Relaxed structures from a DFT study of the etch step (*O)3SiF + CF2(g) → (*O)2SiF-CF2-*O (CF2 inserting into the Si-O back bond) on α-cristobalite SiO2(101) with 4.9 single silanols per nm²

They can include metastable forms, forms that only their symmetry keeps from distorting, and reference structures, such as a clean host or a free molecule. Many lattices were held, and may come from another functional. Learned potentials proposed many of the starting structures, and made any amorphous part.

A slab (1 C, 3 F, 15 H, 63 O and 32 Si atoms), relaxed in r2SCAN+rVV10 with the first 40 atoms held:
114
Lattice="12.8567 0 0 -2.0524 12.6918 0 0 0 25" pbc="T T F"
H 7.08 2.814 6
H 3.353 5.987 6
H -0.375 9.16 6
H 8.755 12.333 6
H 1.73 0.184 6.474
H 10.859 3.357 6.474
H 7.132 6.53 6.474
H 3.405 9.703 6.474
O 5.86 1.102 7.332
O 2.133 4.275 7.332
O 11.262 7.448 7.332
O 7.535 10.621 7.332
Si 6.589 2.542 7.355
Si 2.862 5.715 7.355
Si -0.866 8.888 7.355
Si 8.264 12.061 7.355
Si 2.254 0.295 7.843
O 9.267 0.518 7.774
Si 11.383 3.467 7.843
O 5.539 3.691 7.774
Si 7.656 6.64 7.843
O 1.812 6.864 7.774
Si 3.929 9.813 7.843
O 10.941 10.037 7.774
O 0 2.816 7.898
O 9.129 5.989 7.898
O 5.402 9.162 7.898
O 1.675 12.335 7.898
Si 5.232 0.017 8.345
O 2.383 1.84 8.29
Si 1.505 3.19 8.345
O 11.512 5.013 8.29
Si 10.634 6.363 8.345
O 7.785 8.186 8.29
Si 6.907 9.536 8.345
O 4.058 11.358 8.29
O 7.806 2.577 8.414
O 4.078 5.75 8.414
O 0.351 8.923 8.414
O 9.481 12.096 8.414
Si 5.372 4.89 8.85
Si 9.106 1.718 8.854
O 10.409 2.672 8.863
O 6.679 5.841 8.864
Si 1.651 8.065 8.853
O 2.954 9.023 8.866
Si 10.776 11.239 8.853
O -0.772 12.188 8.865
O 5.252 0.613 9.848
O 1.566 3.878 9.799
O 10.713 7.011 9.819
O 6.897 10.161 9.838
O 5.141 4.281 10.327
O 1.465 7.492 10.35
O 8.948 1.162 10.376
O 10.527 10.702 10.355
O 0.202 2.185 11.211
O 9.041 5.593 11.242
O 1.633 11.637 11.183
Si 4.514 0.333 11.251
Si 0.937 3.628 11.256
Si 10.039 6.863 11.271
O 5.552 8.395 11.254
Si 6.27 9.841 11.287
O 3.538 1.568 11.587
O -0.113 4.796 11.607
O 9.153 8.171 11.566
O 5.196 11.003 11.668
Si 9.553 1.591 11.817
Si 5.694 4.427 11.841
O 7.191 3.821 11.937
Si 1.95 7.692 11.884
Si 11.04 10.909 11.877
O 9.726 3.187 11.953
O -0.394 10.166 12.039
O 10.956 0.864 12.095
O 3.42 7.068 12.101
Si 8.675 4.389 12.242
O -1.587 12.469 12.235
O 5.783 5.976 12.272
O 2.044 9.264 12.267
Si 1.13 10.592 12.327
O 5.624 0.234 12.439
Si 12.521 1.172 12.357
O 2.123 3.659 12.358
O 11.166 6.727 12.417
Si 4.977 7.371 12.389
O 7.412 9.927 12.416
Si 3.369 2.703 12.734
O 4.717 3.59 12.826
Si -0.343 5.895 12.782
O 0.892 6.939 12.837
Si 8.79 9.171 12.782
O 9.975 10.265 12.906
Si 4.684 11.868 12.917
O 8.489 1.245 13.003
O 8.82 4.987 13.748
C 8.088 0.199 13.765
O -0.128 1.867 13.814
O 1.253 11.324 13.781
O 5.152 8.015 13.861
F 4.063 10.927 14.035
O 2.955 1.989 14.139
H 0.779 1.86 14.16
H -0.49 4.215 14.244
O -0.512 5.179 14.218
H 6.046 8.115 14.208
O 8.488 8.371 14.16
F 7.115 12.163 14.177
H 3.28 1.092 14.287
H 8.982 7.564 14.343
H 1.974 11.01 14.338
H 8.802 4.379 14.492
F 7.545 0.736 14.91

A slab (1 C, 3 F, 15 H, 63 O and 32 Si atoms), relaxed in r2SCAN+rVV10 with the first 40 atoms held:
114
Lattice="12.8567 0 0 -2.0524 12.6918 0 0 0 25" pbc="T T F"
H 7.08 2.814 6
H 3.353 5.987 6
H -0.375 9.16 6
H 8.755 12.333 6
H 1.73 0.184 6.474
H 10.859 3.357 6.474
H 7.132 6.53 6.474
H 3.405 9.703 6.474
O 5.86 1.102 7.332
O 2.133 4.275 7.332
O 11.262 7.448 7.332
O 7.535 10.621 7.332
Si 6.589 2.542 7.355
Si 2.862 5.715 7.355
Si -0.866 8.888 7.355
Si 8.264 12.061 7.355
Si 2.254 0.294 7.843
O 9.266 0.518 7.774
Si 11.383 3.467 7.843
O 5.539 3.691 7.774
Si 7.656 6.64 7.843
O 1.812 6.864 7.774
Si 3.929 9.813 7.843
O 10.942 10.037 7.774
O 0 2.816 7.898
O 9.129 5.989 7.898
O 5.402 9.162 7.898
O 1.675 12.335 7.898
Si 5.232 0.017 8.345
O 2.383 1.84 8.29
Si 1.505 3.19 8.345
O 11.512 5.013 8.29
Si 10.634 6.363 8.345
O 7.785 8.186 8.29
Si 6.907 9.536 8.345
O 4.058 11.358 8.29
O 7.806 2.577 8.414
O 4.078 5.75 8.414
O 0.351 8.923 8.414
O 9.48 12.096 8.414
Si 9.106 1.717 8.855
O 10.409 2.671 8.861
Si 5.377 4.891 8.853
O 6.677 5.849 8.863
Si 1.65 8.064 8.854
O 2.954 9.022 8.868
Si 10.776 11.239 8.852
O -0.773 12.189 8.866
O 1.562 3.876 9.802
O 10.701 7.046 9.803
O 6.89 10.168 9.834
O 5.237 0.611 9.85
O 5.196 4.286 10.341
O 10.525 10.689 10.348
O 8.954 1.148 10.37
O 1.455 7.486 10.351
O 0.19 2.197 11.227
O 9.048 5.583 11.19
Si 9.994 6.887 11.236
O 1.615 11.661 11.211
Si 4.499 0.357 11.259
Si 0.924 3.638 11.256
O 5.496 8.447 11.263
Si 6.243 9.879 11.28
O 9.084 8.173 11.549
O 3.537 1.607 11.588
O -0.124 4.816 11.591
O 5.186 11.061 11.643
Si 9.557 1.595 11.809
O 9.744 3.191 11.89
Si 5.718 4.472 11.867
Si 1.932 7.692 11.888
Si 11.03 10.901 11.871
O -0.404 10.163 12.048
O 10.955 0.864 12.11
O 7.214 3.897 12.059
O 3.398 7.068 12.121
O -1.595 12.462 12.216
Si 8.733 4.405 12.257
O 5.781 6.031 12.26
O 2.026 9.264 12.26
Si 1.118 10.596 12.341
O 5.608 0.269 12.449
Si 12.52 1.167 12.366
O 2.103 3.686 12.366
O 11.135 6.782 12.379
Si 4.951 7.408 12.397
O 7.384 9.96 12.411
Si 3.369 2.747 12.733
Si -0.396 5.928 12.738
O 4.708 3.644 12.826
O 0.871 6.927 12.843
Si 8.751 9.183 12.769
O 9.959 10.251 12.891
Si 4.679 11.906 12.91
O 8.484 1.27 12.989
C 8.085 0.23 13.76
O -0.099 1.832 13.831
O 8.983 4.936 13.772
O 1.242 11.294 13.807
O 5.122 8.043 13.872
F 4.062 10.943 14.011
O 2.955 2.049 14.147
H 9.897 4.899 14.091
O -0.771 5.202 14.147
O 8.432 8.391 14.148
H 0.813 1.801 14.161
H 6.016 8.148 14.22
F 7.112 12.191 14.17
H 1.991 11.001 14.337
H 3.38 1.215 14.377
H -0.337 4.367 14.358
H 8.916 7.585 14.354
F 7.546 0.768 14.903
